Relaxed surfaces of ScTiAl4 (F-43m)

Miller indices refer to the conventional cell with roughly a = 7.4 Å. A slab's termination, or an adsorbate's site, needn't be the most stable one. Unless it was free, the lattice is the bulk crystal's, which may come from another functional.

A (111) slab (12 Al, 3 Sc and 3 Ti atoms, net moment 3.3 μB), relaxed in r2SCAN with the first 6 atoms held:
18
Lattice="5.2414 0 0 -2.6207 4.5392 0 0 0 26.1328" pbc="T T F"
Al 2.621 0.003 11.73
Al 1.313 2.268 11.73
Al 3.928 2.268 11.73
Ti 0 0 13.333
Al 2.621 1.513 13.865
Sc 0 3.026 14.403
Al 0 1.49 7.49
Al -1.33 3.794 7.49
Al 1.33 3.794 7.49
Ti 2.621 1.513 8.933
Al 0 3.026 9.581
Sc 0 0 10.165
Al 1.294 0.747 16.033
Al 3.947 0.747 16.033
Al 2.621 3.045 16.033
Ti 0 3.026 17.46
Al 0 0 18.358
Sc 2.621 1.513 18.542

A (111) slab (12 Al, 3 Sc and 3 Ti atoms, net moment 4.5 μB), relaxed in r2SCAN with the first 6 atoms held:
18
Lattice="5.2414 0 0 -2.6207 4.5392 0 0 0 26.1351" pbc="T T F"
Ti 0 0 11.73
Al 2.621 1.513 12.261
Sc 0 3.026 12.8
Al 1.308 0.755 14.406
Al 3.934 0.755 14.406
Al 2.621 3.029 14.406
Ti 2.621 1.513 7.728
Al 0 3.026 7.731
Sc 0 0 8.576
Al -1.3 2.276 10.109
Al 1.3 2.276 10.109
Al 0 4.527 10.109
Ti 0 3.026 15.925
Al 0 0 16.554
Sc 2.621 1.513 17.166
Al 0 1.541 18.667
Al -1.287 3.769 18.667
Al 1.287 3.769 18.667

A (311) slab (20 Al, 5 Sc and 5 Ti atoms, net moment 9.1 μB), relaxed in r2SCAN with the first 11 atoms held:
30
Lattice="5.2414 0 0 -2.6207 8.6919 0 0 0 25.236" pbc="T T F"
Al 2.621 5.535 11.081
Sc 2.621 0.79 11.92
Al 1.308 3.555 12.201
Al 3.934 3.555 12.201
Al 2.621 7.9 12.196
Ti 0 6.321 12.479
Al 0 1.584 13.316
Sc 2.621 5.531 14.155
Al 0 3.949 14.431
Al -1.308 8.296 14.436
Al 1.308 8.296 14.436
Sc 2.621 8.651 7.529
Al 1.281 2.99 7.626
Al 3.96 2.99 7.626
Al 0 6.868 7.583
Ti 2.621 5.565 8.247
Al 2.621 0.818 8.665
Sc 0 4.767 9.733
Al 2.621 3.135 9.914
Al -1.3 7.526 9.916
Al 1.3 7.526 9.916
Ti 0 1.553 10.165
Ti 2.621 2.34 14.583
Al 0 6.309 15.634
Sc 0 1.595 16.399
Ti 2.621 7.059 16.605
Al 1.34 4.299 16.703
Al 3.901 4.299 16.703
Al 0 8.645 16.832
Al 2.621 2.31 17.658

A (110) slab (16 Al, 4 Sc and 4 Ti atoms, net moment 7 μB), relaxed in r2SCAN:
24
Lattice="5.2414 0 0 0 7.4125 0 0 0 25.3885" pbc="T T F"
Al 0 3.1 7.533
Al 1.304 0.928 8.642
Al 3.937 0.928 8.642
Sc 2.621 3.602 8.856
Ti 0 5.516 9.024
Al 2.621 6.442 9.87
Al 0 2.704 10.127
Ti 2.621 1.863 11.421
Al 1.31 4.607 11.411
Al 3.931 4.607 11.411
Sc 0 7.372 11.353
Al 2.621 6.513 12.619
Al 0 2.806 12.77
Al 1.31 0.9 13.977
Al 3.931 0.9 13.977
Sc 2.621 3.666 14.035
Ti 0 5.57 13.968
Al 2.621 6.41 15.262
Al 0 2.736 15.519
Ti 2.621 1.81 16.364
Sc 0 7.308 16.532
Al 1.317 4.634 16.746
Al 3.925 4.634 16.746
Al 2.621 6.807 17.856

A (100) slab (24 Al, 6 Sc and 6 Ti atoms, net moment 9.2 μB), relaxed in r2SCAN:
36
Lattice="7.4125 0 0 0 7.4125 0 0 0 26.0187" pbc="T T F"
Sc 0 0 7.643
Al 4.696 0.79 8.272
Al 6.622 2.715 8.268
Al 0.79 4.697 8.268
Al 2.717 6.622 8.272
Ti 1.804 1.796 9.438
Ti 5.608 5.617 9.438
Al 4.634 2.782 10.083
Al 2.778 4.63 10.083
Al 6.479 0.939 10.25
Al 0.933 6.474 10.25
Sc 3.706 0 11.173
Sc 0 3.706 11.157
Al 2.796 2.778 12.033
Al 4.617 4.634 12.033
Al 0.931 0.911 12.109
Al 6.481 6.502 12.109
Ti 5.548 1.853 13.009
Ti 1.864 5.559 13.009
Al 0.931 2.796 13.91
Al 6.481 4.617 13.91
Al 2.796 0.928 13.986
Al 4.617 6.485 13.986
Sc 3.706 3.706 14.846
Sc 0 0 14.862
Al 6.479 2.768 15.768
Al 0.933 4.645 15.768
Al 4.634 0.924 15.936
Al 2.778 6.488 15.936
Ti 1.804 1.911 16.58
Ti 5.608 5.502 16.58
Al 4.696 2.916 17.747
Al 2.717 4.497 17.747
Al 6.622 0.991 17.751
Al 0.79 6.421 17.751
Sc 0 3.706 18.376

A (211) slab (28 Al, 7 Sc and 7 Ti atoms, net moment 12.7 μB), relaxed in r2SCAN with the first 14 atoms held:
42
Lattice="5.2414 0 0 0 12.8388 0 0 0 25.4947" pbc="T T F"
Al 1.308 11.233 11.238
Al 3.934 11.233 11.238
Ti 0 1.07 11.992
Al 2.621 2.674 11.989
Sc 0 4.28 11.992
Al 0 9.098 11.992
Al 1.313 6.953 12.751
Al 3.928 6.953 12.751
Sc 2.621 0 13.506
Al 2.621 4.818 13.506
Ti 2.621 9.629 13.506
Al 0 11.233 13.502
Al 1.308 2.674 14.264
Al 3.934 2.674 14.264
Al 0 2.488 7.311
Sc 2.621 4.23 7.556
Ti 2.621 1.206 7.757
Al 1.342 7.179 8.142
Al 3.9 7.179 8.142
Al 2.621 11.139 8.743
Al 0 4.875 8.816
Sc 0 12.832 9.044
Ti 0 9.586 9.198
Al 1.296 2.713 9.718
Al 3.945 2.713 9.718
Ti 2.621 5.346 10.413
Al 0 6.947 10.428
Al 2.621 0.524 10.471
Sc 2.621 8.596 10.5
Ti 0 5.345 14.882
Al 2.621 6.98 15.015
Al 0 0.526 15.085
Sc 0 8.603 15.113
Al 1.346 11.223 15.804
Al 3.895 11.223 15.804
Ti 2.621 1.097 16.187
Sc 2.621 4.27 16.54
Al 2.621 9.086 16.54
Al 0 2.622 16.681
Al 1.292 6.877 17.276
Al 3.95 6.877 17.276
Al 0 4.785 17.933
